Relaxed structures: R-3c AlF3(0001) on P-3m1 PtS2(0001)

4 cells of AlF3(0001) on 7 of PtS2(0001), with [1-210] along [5-4-10]; the film is strained by −1.9% and −1.9% in the plane and +0.7% along its normal. The learned potential PET-MAD placed the film on the substrate, for up to three pairs of terminations. DFT then relaxed up to 6 Å on each side of the interface, with the rest of the substrate held and the rest of the film rigid, and the same atoms of each slab alone.

The interface (36 Al, 108 F, 35 Pt and 70 S atoms), relaxed in r2SCAN+rVV10:
249
Lattice="-1.7781 9.2391 0 -7.1123 -6.1594 0 0 0 60.48" pbc="T T F"
S -7.116 -2.06 7.805
S -3.56 -2.06 7.805
S -5.338 1.02 7.805
S -1.782 1.02 7.805
S -7.116 4.1 7.805
S -3.56 4.1 7.805
S -1.782 7.179 7.805
Pt -5.338 -3.087 9.042
Pt -7.116 -0.008 9.042
Pt -3.56 -0.008 9.042
Pt -5.338 3.072 9.042
Pt -1.782 3.072 9.042
Pt -3.56 6.152 9.042
Pt -1.782 9.232 9.042
S -7.116 -4.111 10.255
S -5.338 -1.031 10.255
S -1.782 -1.031 10.255
S -7.116 2.048 10.255
S -3.56 2.048 10.255
S -5.338 5.128 10.255
S -1.782 5.128 10.255
S -7.112 -2.053 12.889
S -3.556 -2.053 12.889
S -5.334 1.027 12.889
S -1.778 1.027 12.889
S -7.112 4.106 12.889
S -3.556 4.106 12.889
S -1.778 7.186 12.889
Pt -5.334 -3.08 14.114
Pt -7.112 0 14.114
Pt -3.556 0 14.114
Pt 0 0 14.114
Pt -5.334 3.08 14.114
Pt -1.778 3.08 14.114
Pt -3.556 6.159 14.114
S -7.112 -4.106 15.339
S -5.334 -1.027 15.339
S -1.778 -1.027 15.339
S -7.112 2.053 15.339
S -3.556 2.053 15.339
S -5.334 5.133 15.339
S -1.778 5.133 15.339
S -7.112 -2.053 17.982
S -3.556 -2.053 17.982
S -5.334 1.027 17.982
S -1.778 1.027 17.982
S -7.112 4.106 17.982
S -3.556 4.106 17.982
S -1.778 7.186 17.982
Pt -5.334 -3.08 19.207
Pt -7.112 0 19.207
Pt -3.556 0 19.207
Pt 0 0 19.207
Pt -5.334 3.08 19.207
Pt -1.778 3.08 19.207
Pt -3.556 6.159 19.207
S -7.112 -4.106 20.432
S -5.334 -1.027 20.432
S -1.778 -1.027 20.432
S -7.112 2.053 20.432
S -3.556 2.053 20.432
S -5.334 5.133 20.432
S -1.778 5.133 20.432
S -7.112 -2.053 23.076
S -3.556 -2.053 23.076
S -5.334 1.027 23.076
S -1.778 1.027 23.076
S -7.112 4.106 23.076
S -3.556 4.106 23.076
S -1.778 7.186 23.076
Pt -5.334 -3.08 24.301
Pt -7.112 0 24.301
Pt -3.556 0 24.301
Pt 0 0 24.301
Pt -5.334 3.08 24.301
Pt -1.778 3.08 24.301
Pt -3.556 6.159 24.301
S -7.112 -4.106 25.526
S -5.334 -1.027 25.526
S -1.778 -1.027 25.526
S -7.112 2.053 25.526
S -3.556 2.053 25.526
S -5.334 5.133 25.526
S -1.778 5.133 25.526
S -3.578 -2.059 28.18
S -7.127 -2.044 28.201
S -5.366 1.03 28.187
S -1.791 1.028 28.182
S -7.136 4.115 28.198
S -3.576 4.108 28.18
S -1.781 7.197 28.196
Pt -5.352 -3.076 29.416
Pt -7.132 0.005 29.424
Pt -3.577 0.001 29.387
Pt -0.019 0.009 29.418
Pt -5.355 3.083 29.403
Pt -1.8 3.084 29.4
Pt -3.569 6.164 29.394
S -7.146 -4.092 30.65
S -5.339 -1.025 30.649
S -1.808 -1.019 30.627
S -3.581 2.044 30.614
S -5.329 5.142 30.628
S -1.805 5.137 30.64
S -7.13 2.061 30.659
F -2.326 3.126 33.045
F -6.975 4.558 33.059
F -7.146 -0.367 33.311
F -3.653 6.574 33.318
F -4.923 1.093 33.517
F -0.518 -0.34 33.576
Al -6.006 0.162 34.382
Al -3.18 7.74 34.387
Al -2.458 3.082 34.642
Al -6.949 4.571 34.663
F -2.144 -0.183 35.421
F -5.416 4.338 35.425
F -5.605 -3.197 35.462
F -4.645 -0.345 35.524
F -6.54 1.459 35.497
F -3.424 1.956 35.509
F -0.958 2.807 35.457
F -2.944 4.515 35.472
F -6.94 -1.07 35.607
F -7.918 3.508 35.595
F -4.33 6.651 35.625
F -1.904 7.316 35.579
Al -3.388 0.428 36.526
Al -6.894 -2.509 36.58
Al -7.82 1.987 36.599
Al -4.241 5.198 36.565
F -6.85 -4.031 37.585
F -3.291 -0.973 37.639
F -4.644 1.173 37.599
F -2.12 1.244 37.573
F -6.577 2.817 37.625
F -4.199 3.679 37.578
F -1.123 4.232 37.623
F -5.574 5.759 37.631
F -3.006 5.896 37.647
F -1.99 8.855 37.632
F -5.679 -1.803 37.663
F -7.702 0.56 37.661
Al -4.238 -2.077 38.679
Al -0.693 1.011 38.653
Al -5.128 2.55 38.654
Al -1.574 5.622 38.68
F -6.364 -5.43 39.718
F -5.2 -3.179 39.716
F -2.808 -2.351 39.718
F -7.253 -0.811 39.718
F -4.72 -0.693 39.718
F -1.644 -0.099 39.716
F -6.089 1.441 39.716
F -3.697 2.269 39.718
F -1.164 2.387 39.718
F -5.609 3.927 39.718
F -2.533 4.52 39.716
F -2.053 7.007 39.718
Al -6.021 -0.02 40.764
Al -2.465 3.059 40.764
Al -6.91 4.599 40.764
Al -3.354 7.679 40.764
F -6.433 -3.97 41.811
F -5.951 -1.482 41.812
F -2.877 -0.89 41.811
F -7.322 0.65 41.811
F -4.79 0.77 41.812
F -2.395 1.598 41.812
F -6.84 3.138 41.812
F -3.766 3.73 41.811
F -1.234 3.85 41.812
F -5.679 5.39 41.812
F -3.284 6.218 41.812
F -2.123 8.469 41.812
Al -6.91 -2.586 42.858
Al -3.354 0.493 42.858
Al -7.799 2.033 42.858
Al -4.243 5.113 42.858
F -5.475 -2.864 43.907
F -7.387 -1.206 43.907
F -4.311 -0.613 43.904
F -1.919 0.216 43.907
F -6.364 1.756 43.907
F -3.831 1.874 43.907
F -0.755 2.467 43.904
F -8.276 3.414 43.907
F -5.2 4.007 43.904
F -2.808 4.835 43.907
F -4.72 6.493 43.907
F -1.644 7.087 43.904
Al -4.243 -2.074 44.953
Al -0.687 1.006 44.953
Al -5.132 2.546 44.953
Al -1.576 5.626 44.953
F -6.568 -4.363 46
F -4.173 -3.535 46.001
F -5.544 -1.403 45.999
F -3.012 -1.283 46
F -0.617 -0.455 46.001
F -7.457 0.257 46
F -5.062 1.085 46.001
F -1.988 1.676 45.999
F -6.433 3.216 45.999
F -3.901 3.337 46
F -1.506 4.165 46.001
F -2.877 6.296 45.999
Al -2.47 3.066 47.038
Al -6.915 4.606 47.038
Al -6.016 -0.03 47.058
Al -3.349 7.669 47.058
F -5.593 -3.25 48.113
F -4.563 -0.294 48.099
F -2.031 -0.169 48.091
F -6.476 1.371 48.091
F -3.431 1.969 48.082
F -1.046 2.799 48.093
F -7.876 3.509 48.082
F -5.491 4.339 48.093
F -2.926 4.449 48.113
F -1.896 7.405 48.099
F -6.966 -1.144 48.151
F -4.299 6.555 48.151
Al -3.309 0.537 49.135
Al -7.754 2.077 49.135
Al -6.926 -2.659 49.171
Al -4.259 5.04 49.171
F -3.24 -0.983 50.137
F -7.685 0.557 50.137
F -6.902 -4.101 50.156
F -4.607 1.079 50.214
F -2.102 1.329 50.192
F -6.547 2.869 50.192
F -4.235 3.598 50.156
F -1.94 8.778 50.214
F -5.721 -1.811 50.258
F -1.067 4.204 50.342
F -5.512 5.744 50.342
F -3.054 5.888 50.258
Al -4.216 -2.012 51.1
Al -1.549 5.688 51.1
Al -0.764 0.794 51.337
Al -5.209 2.334 51.337
F -1.824 -0.208 52.159
F -6.269 1.332 52.159
F -6.793 -4.848 52.477
F -4.126 2.852 52.477
F -4.42 -1.848 52.694
F -1.753 5.851 52.694

The strained slab of R-3c AlF3(0001) alone (36 Al and 108 F atoms), relaxed in r2SCAN+rVV10:
144
Lattice="-1.7781 9.2391 0 -7.1123 -6.1594 0 0 0 33.6" pbc="T T F"
F -2.47 3.07 6.973
F -6.917 4.627 6.98
F -6.525 -0.894 7.209
F -3.676 6.656 7.244
F -0.581 -0.281 7.531
F -4.961 1.239 7.539
Al -5.895 0.114 8.352
Al -3.217 7.785 8.355
Al -2.503 3.082 8.576
Al -6.95 4.619 8.585
F -5.634 -3.165 9.397
F -2.127 -0.15 9.425
F -6.573 1.413 9.418
F -0.981 2.851 9.372
F -5.435 4.372 9.384
F -2.972 4.529 9.4
F -4.592 -0.363 9.499
F -3.426 1.972 9.511
F -7.887 3.516 9.508
F -1.921 7.343 9.512
F -6.986 -1.012 9.583
F -4.332 6.682 9.578
Al -6.917 -2.476 10.517
Al -3.375 0.451 10.523
Al -7.819 1.999 10.533
Al -4.252 5.218 10.517
F -6.878 -4.004 11.523
F -2.124 1.276 11.547
F -4.202 3.694 11.528
F -5.681 -1.787 11.602
F -3.285 -0.955 11.618
F -7.727 0.587 11.618
F -4.649 1.187 11.566
F -6.572 2.827 11.555
F -1.139 4.244 11.582
F -5.585 5.781 11.581
F -3.014 5.916 11.598
F -1.984 8.879 11.575
Al -4.249 -2.062 12.636
Al -0.693 1.03 12.61
Al -5.135 2.57 12.611
Al -1.582 5.639 12.636
F -6.37 -5.414 13.674
F -5.206 -3.162 13.672
F -2.814 -2.334 13.674
F -7.26 -0.794 13.674
F -4.726 -0.676 13.674
F -1.65 -0.082 13.672
F -6.095 1.457 13.672
F -3.703 2.286 13.674
F -1.17 2.404 13.674
F -5.615 3.944 13.674
F -2.539 4.537 13.672
F -2.059 7.024 13.674
Al -6.027 -0.003 14.72
Al -2.471 3.076 14.72
Al -6.916 4.616 14.72
Al -3.36 7.696 14.72
F -6.439 -3.953 15.766
F -5.957 -1.465 15.768
F -2.883 -0.873 15.766
F -7.328 0.667 15.766
F -4.796 0.787 15.767
F -2.401 1.615 15.768
F -6.846 3.155 15.768
F -3.772 3.746 15.766
F -1.24 3.867 15.767
F -5.685 5.407 15.767
F -3.29 6.235 15.768
F -2.129 8.486 15.767
Al -6.916 -2.57 16.814
Al -3.36 0.51 16.814
Al -7.805 2.05 16.814
Al -4.249 5.13 16.814
F -5.481 -2.847 17.862
F -7.393 -1.189 17.862
F -4.317 -0.596 17.86
F -1.925 0.233 17.862
F -6.37 1.772 17.862
F -3.837 1.891 17.862
F -0.761 2.484 17.86
F -8.282 3.431 17.862
F -5.206 4.024 17.86
F -2.814 4.852 17.862
F -4.726 6.51 17.862
F -1.65 7.104 17.86
Al -4.249 -2.057 18.908
Al -0.693 1.023 18.908
Al -5.138 2.563 18.908
Al -1.582 5.643 18.908
F -6.574 -4.346 19.956
F -4.179 -3.518 19.956
F -5.55 -1.386 19.955
F -3.018 -1.266 19.956
F -0.623 -0.438 19.956
F -7.463 0.274 19.956
F -5.068 1.102 19.956
F -1.994 1.693 19.955
F -6.439 3.233 19.955
F -3.907 3.353 19.956
F -1.512 4.182 19.956
F -2.883 6.313 19.955
Al -6.022 -0.013 21.014
Al -2.476 3.083 20.993
Al -6.921 4.623 20.993
Al -3.355 7.686 21.014
F -2.038 -0.152 22.047
F -6.483 1.388 22.047
F -3.437 1.986 22.038
F -1.052 2.816 22.049
F -7.882 3.526 22.038
F -5.497 4.356 22.049
F -5.6 -3.233 22.069
F -6.972 -1.127 22.106
F -4.569 -0.277 22.054
F -2.933 4.466 22.069
F -4.305 6.572 22.106
F -1.902 7.422 22.054
Al -6.933 -2.642 23.127
Al -3.315 0.554 23.091
Al -7.761 2.094 23.091
Al -4.265 5.057 23.127
F -6.908 -4.084 24.111
F -3.246 -0.966 24.093
F -7.691 0.574 24.093
F -2.108 1.346 24.148
F -6.553 2.885 24.148
F -4.241 3.615 24.111
F -5.727 -1.794 24.213
F -4.614 1.095 24.169
F -3.06 5.905 24.213
F -1.946 8.795 24.169
F -1.073 4.221 24.298
F -5.518 5.761 24.298
Al -4.223 -1.995 25.056
Al -1.556 5.704 25.056
Al -0.77 0.811 25.293
Al -5.215 2.351 25.293
F -1.83 -0.191 26.115
F -6.275 1.349 26.115
F -6.799 -4.831 26.433
F -4.132 2.868 26.433
F -4.426 -1.831 26.649
F -1.759 5.868 26.649

The interface (36 Al, 108 F, 35 Pt and 70 S atoms), relaxed in r2SCAN+rVV10:
249
Lattice="-1.7781 9.2391 0 -7.1123 -6.1594 0 0 0 60.48" pbc="T T F"
S -7.116 -2.06 6.807
S -3.56 -2.06 6.807
S -5.338 1.02 6.807
S -1.782 1.02 6.807
S -7.116 4.1 6.807
S -3.56 4.1 6.807
S -1.782 7.179 6.807
Pt -5.338 -3.087 8.043
Pt -7.116 -0.008 8.043
Pt -3.56 -0.008 8.043
Pt -5.338 3.072 8.043
Pt -1.782 3.072 8.043
Pt -3.56 6.152 8.043
Pt -1.782 9.232 8.043
S -7.116 -4.111 9.256
S -5.338 -1.031 9.256
S -1.782 -1.031 9.256
S -7.116 2.048 9.256
S -3.56 2.048 9.256
S -5.338 5.128 9.256
S -1.782 5.128 9.256
S -7.112 -2.053 11.89
S -3.556 -2.053 11.89
S -5.334 1.027 11.89
S -1.778 1.027 11.89
S -7.112 4.106 11.89
S -3.556 4.106 11.89
S -1.778 7.186 11.89
Pt -5.334 -3.08 13.115
Pt -7.112 0 13.115
Pt -3.556 0 13.115
Pt 0 0 13.115
Pt -5.334 3.08 13.115
Pt -1.778 3.08 13.115
Pt -3.556 6.159 13.115
S -7.112 -4.106 14.34
S -5.334 -1.027 14.34
S -1.778 -1.027 14.34
S -7.112 2.053 14.34
S -3.556 2.053 14.34
S -5.334 5.133 14.34
S -1.778 5.133 14.34
S -7.112 -2.053 16.983
S -3.556 -2.053 16.983
S -5.334 1.027 16.983
S -1.778 1.027 16.983
S -7.112 4.106 16.983
S -3.556 4.106 16.983
S -1.778 7.186 16.983
Pt -5.334 -3.08 18.208
Pt -7.112 0 18.208
Pt -3.556 0 18.208
Pt 0 0 18.208
Pt -5.334 3.08 18.208
Pt -1.778 3.08 18.208
Pt -3.556 6.159 18.208
S -7.112 -4.106 19.434
S -5.334 -1.027 19.434
S -1.778 -1.027 19.434
S -7.112 2.053 19.434
S -3.556 2.053 19.434
S -5.334 5.133 19.434
S -1.778 5.133 19.434
S -7.112 -2.053 22.077
S -3.556 -2.053 22.077
S -5.334 1.027 22.077
S -1.778 1.027 22.077
S -7.112 4.106 22.077
S -3.556 4.106 22.077
S -1.778 7.186 22.077
Pt -5.334 -3.08 23.302
Pt -7.112 0 23.302
Pt -3.556 0 23.302
Pt 0 0 23.302
Pt -5.334 3.08 23.302
Pt -1.778 3.08 23.302
Pt -3.556 6.159 23.302
S -7.112 -4.106 24.527
S -5.334 -1.027 24.527
S -1.778 -1.027 24.527
S -7.112 2.053 24.527
S -3.556 2.053 24.527
S -5.334 5.133 24.527
S -1.778 5.133 24.527
S -7.115 -2.079 27.185
S -3.557 -2.072 27.186
S -5.341 1.003 27.197
S -1.789 1.006 27.189
S -7.114 4.079 27.189
S -3.565 4.072 27.197
S -1.787 7.154 27.186
Pt -5.336 -3.104 28.401
Pt -7.121 -0.028 28.406
Pt -3.561 -0.023 28.412
Pt -5.342 3.051 28.42
Pt -1.781 3.054 28.409
Pt -3.565 6.131 28.405
Pt -1.787 9.211 28.398
S -7.101 -4.127 29.63
S -5.341 -1.053 29.645
S -1.784 -1.064 29.637
S -7.141 2.024 29.633
S -3.554 2.03 29.649
S -5.341 5.108 29.649
S -1.786 5.107 29.646
F -1.338 0.859 32.058
F -5.529 2.448 32.069
Al -1.242 0.813 33.676
Al -5.626 2.364 33.684
F -5.793 5.412 34.347
F -7.201 -4.314 34.449
F -3.602 -1.103 34.423
F -8.064 0.426 34.416
F -5.188 0.891 34.432
F -1.404 3.892 34.358
F -2.509 8.598 34.412
F -2.672 1.224 34.516
F -7.104 2.744 34.456
F -4.498 3.381 34.501
Al -3.876 0.149 35.492
Al -8.314 1.689 35.474
Al -7.571 -2.888 35.566
Al -4.877 4.812 35.587
F -6.17 -3.527 36.494
F -7.475 -1.398 36.521
F -5.131 -0.585 36.545
F -8.439 3.205 36.534
F -3.484 4.2 36.544
F -4.806 6.304 36.532
F -2.463 7.126 36.537
F -2.563 -0.385 36.626
F -7.005 1.143 36.61
F -4.001 1.661 36.563
F -1.606 2.453 36.608
F -6.045 3.995 36.607
Al -5.732 -4.927 37.6
Al -2.107 -1.816 37.599
Al -6.558 -0.282 37.596
Al -3.063 2.772 37.614
F -7.158 -4.629 38.634
F -4.771 -3.806 38.635
F -3.563 -1.588 38.646
F -8.014 -0.045 38.641
F -4.488 3.076 38.646
F -2.095 3.887 38.647
F -3.423 6.028 38.643
F -6.097 -1.669 38.653
F -1.157 -0.731 38.67
F -5.61 0.811 38.666
F -2.572 1.402 38.672
F -7.015 2.946 38.665
Al -4.811 -2.349 39.702
Al -1.255 0.731 39.702
Al -5.7 2.271 39.702
Al -2.144 5.35 39.702
F -4.879 -0.888 40.749
F -1.323 2.192 40.749
F -5.768 3.731 40.749
F -2.212 6.811 40.749
F -7.069 -6.098 40.751
F -6.04 -3.139 40.751
F -3.513 -3.018 40.751
F -7.958 -1.479 40.751
F -2.484 -0.059 40.751
F -6.929 1.481 40.751
F -4.402 1.601 40.751
F -3.373 4.56 40.751
Al -7.478 -2.862 41.797
Al -3.922 0.218 41.797
Al -8.367 1.758 41.797
Al -4.811 4.837 41.797
F -7 -4.245 42.844
F -6.52 -1.757 42.845
F -3.444 -1.165 42.844
F -7.889 0.375 42.844
F -5.359 0.496 42.843
F -2.963 1.322 42.845
F -7.409 2.862 42.845
F -4.333 3.455 42.844
F -1.803 3.576 42.843
F -6.248 5.115 42.843
F -3.852 5.942 42.845
F -2.692 8.195 42.843
Al -5.7 -4.915 43.891
Al -2.144 -1.836 43.891
Al -6.589 -0.296 43.891
Al -3.033 2.784 43.891
F -6.929 -5.705 44.939
F -5.768 -3.455 44.937
F -3.373 -2.626 44.939
F -7.818 -1.086 44.939
F -5.291 -0.965 44.939
F -2.212 -0.375 44.937
F -6.657 1.165 44.937
F -4.262 1.994 44.939
F -1.734 2.114 44.939
F -6.18 3.654 44.939
F -3.101 4.245 44.937
F -2.623 6.734 44.939
Al -4.811 -2.349 45.985
Al -1.255 0.731 45.985
Al -5.7 2.271 45.985
Al -2.144 5.351 45.985
F -7.392 -4.337 47.025
F -6.241 -2.083 47.043
F -2.708 1.017 47.017
F -7.153 2.557 47.017
F -4.725 3.362 47.025
F -3.574 5.616 47.043
F -4.31 -3.716 47.056
F -3.874 -1.222 47.053
F -0.807 -0.651 47.059
F -8.319 0.318 47.053
F -5.253 0.889 47.059
F -1.643 3.983 47.056
Al -7.464 -2.894 48.097
Al -3.937 0.253 48.089
Al -8.383 1.793 48.089
Al -4.797 4.805 48.097
F -2.593 -0.398 49.095
F -7.038 1.142 49.095
F -1.589 2.439 49.093
F -6.034 3.979 49.093
F -6.166 -3.54 49.162
F -7.484 -1.448 49.17
F -5.142 -0.59 49.19
F -3.985 1.697 49.159
F -8.43 3.237 49.159
F -3.498 4.159 49.162
F -4.817 6.251 49.17
F -2.475 7.109 49.19
Al -2.186 -1.764 50.124
Al -6.631 -0.224 50.124
Al -2.959 2.814 50.227
Al -7.405 4.354 50.227
F -2.658 1.233 51.231
F -7.103 2.773 51.231
F -7.111 -4.668 51.304
F -4.662 -4.036 51.294
F -5.462 0.652 51.258
F -4.444 3.031 51.304
F -1.995 3.663 51.294
F -2.795 8.351 51.258
F -3.301 -1.674 51.351
F -7.746 -0.134 51.351
Al -1.277 0.634 52.047
Al -5.722 2.174 52.047
F -1.33 0.604 53.674
F -5.775 2.144 53.674

The strained slab of R-3c AlF3(0001) alone (36 Al and 108 F atoms), relaxed in r2SCAN+rVV10:
144
Lattice="-1.7781 9.2391 0 -7.1123 -6.1594 0 0 0 35.84" pbc="T T F"
F -5.727 2.302 7.108
F -1.676 0.672 7.253
Al -5.738 2.306 8.721
Al -1.669 0.511 8.869
F -3.167 -0.66 9.288
F -1.309 3.942 9.387
F -5.601 5.645 9.399
F -7.947 0.418 9.5
F -5.217 0.861 9.498
F -4.643 3.395 9.508
F -2.515 8.448 9.517
F -0.403 1.645 9.562
F -7.146 2.763 9.563
F -2.813 1.527 9.743
Al -7.631 -3.012 10.591
Al -3.891 0.29 10.605
Al -8.314 1.659 10.558
Al -4.877 4.823 10.637
F -6.192 -3.606 11.498
F -5.105 -0.624 11.542
F -7.438 -1.49 11.601
F -6.065 4.022 11.644
F -3.503 4.164 11.576
F -4.819 6.299 11.645
F -2.475 7.087 11.624
F -2.59 -0.389 11.677
F -7.003 1.104 11.693
F -4.106 1.68 11.745
F -8.451 3.148 11.652
F -1.64 2.451 11.751
Al -6.559 -0.331 12.648
Al -5.745 -4.946 12.667
Al -2.111 -1.825 12.685
Al -3.086 2.787 12.729
F -7.165 -4.635 13.711
F -4.785 -3.807 13.697
F -6.082 -1.687 13.719
F -3.57 -1.582 13.728
F -1.171 -0.733 13.747
F -8.012 -0.079 13.71
F -2.105 3.888 13.736
F -3.43 6.024 13.738
F -5.617 0.783 13.751
F -2.593 1.406 13.783
F -7.011 2.946 13.751
F -4.502 3.109 13.754
Al -4.814 -2.357 14.785
Al -1.258 0.723 14.785
Al -5.703 2.263 14.785
Al -2.147 5.342 14.785
F -7.072 -6.106 15.833
F -6.043 -3.147 15.833
F -3.515 -3.026 15.833
F -7.961 -1.487 15.833
F -4.882 -0.896 15.831
F -2.487 -0.067 15.833
F -6.932 1.473 15.833
F -4.404 1.593 15.833
F -1.326 2.183 15.831
F -5.771 3.723 15.831
F -3.376 4.552 15.833
F -2.215 6.803 15.831
Al -7.481 -2.87 16.879
Al -3.925 0.21 16.879
Al -8.37 1.75 16.879
Al -4.814 4.829 16.879
F -7.003 -4.253 17.927
F -6.522 -1.765 17.927
F -3.447 -1.173 17.927
F -7.892 0.367 17.927
F -5.362 0.488 17.926
F -2.966 1.314 17.927
F -7.412 2.854 17.927
F -4.336 3.447 17.927
F -1.806 3.568 17.926
F -6.251 5.108 17.926
F -3.855 5.934 17.927
F -2.695 8.187 17.926
Al -5.703 -4.923 18.973
Al -2.147 -1.844 18.973
Al -6.592 -0.304 18.973
Al -3.036 2.776 18.973
F -6.932 -5.713 20.022
F -5.771 -3.463 20.02
F -3.376 -2.633 20.022
F -7.821 -1.094 20.022
F -5.293 -0.973 20.022
F -2.215 -0.383 20.02
F -6.66 1.157 20.02
F -4.265 1.986 20.022
F -1.737 2.106 20.022
F -6.183 3.646 20.022
F -3.104 4.237 20.02
F -2.626 6.726 20.022
Al -4.814 -2.357 21.068
Al -1.258 0.723 21.068
Al -5.703 2.263 21.068
Al -2.147 5.343 21.068
F -7.395 -4.345 22.108
F -4.313 -3.724 22.139
F -6.244 -2.091 22.125
F -3.877 -1.23 22.136
F -0.81 -0.659 22.142
F -8.322 0.31 22.136
F -5.255 0.881 22.142
F -2.71 1.009 22.1
F -7.156 2.549 22.1
F -4.728 3.354 22.108
F -1.645 3.975 22.139
F -3.577 5.608 22.125
Al -7.467 -2.902 23.18
Al -3.94 0.245 23.172
Al -8.385 1.785 23.172
Al -4.8 4.797 23.18
F -6.168 -3.548 24.245
F -2.596 -0.406 24.177
F -7.041 1.134 24.177
F -3.988 1.689 24.242
F -1.592 2.431 24.176
F -8.433 3.229 24.242
F -6.037 3.971 24.176
F -3.501 4.151 24.245
F -7.487 -1.456 24.253
F -5.145 -0.598 24.272
F -4.82 6.243 24.253
F -2.478 7.101 24.272
Al -2.189 -1.772 25.206
Al -6.634 -0.232 25.206
Al -2.962 2.806 25.31
Al -7.408 4.346 25.31
F -5.464 0.644 26.34
F -2.66 1.225 26.313
F -7.105 2.765 26.313
F -2.797 8.344 26.34
F -7.114 -4.676 26.386
F -3.304 -1.682 26.434
F -7.749 -0.142 26.434
F -4.447 3.023 26.386
F -1.998 3.655 26.377
F -6.443 5.195 26.377
Al -1.28 0.626 27.13
Al -5.725 2.166 27.13
F -1.333 0.596 28.756
F -5.778 2.136 28.756
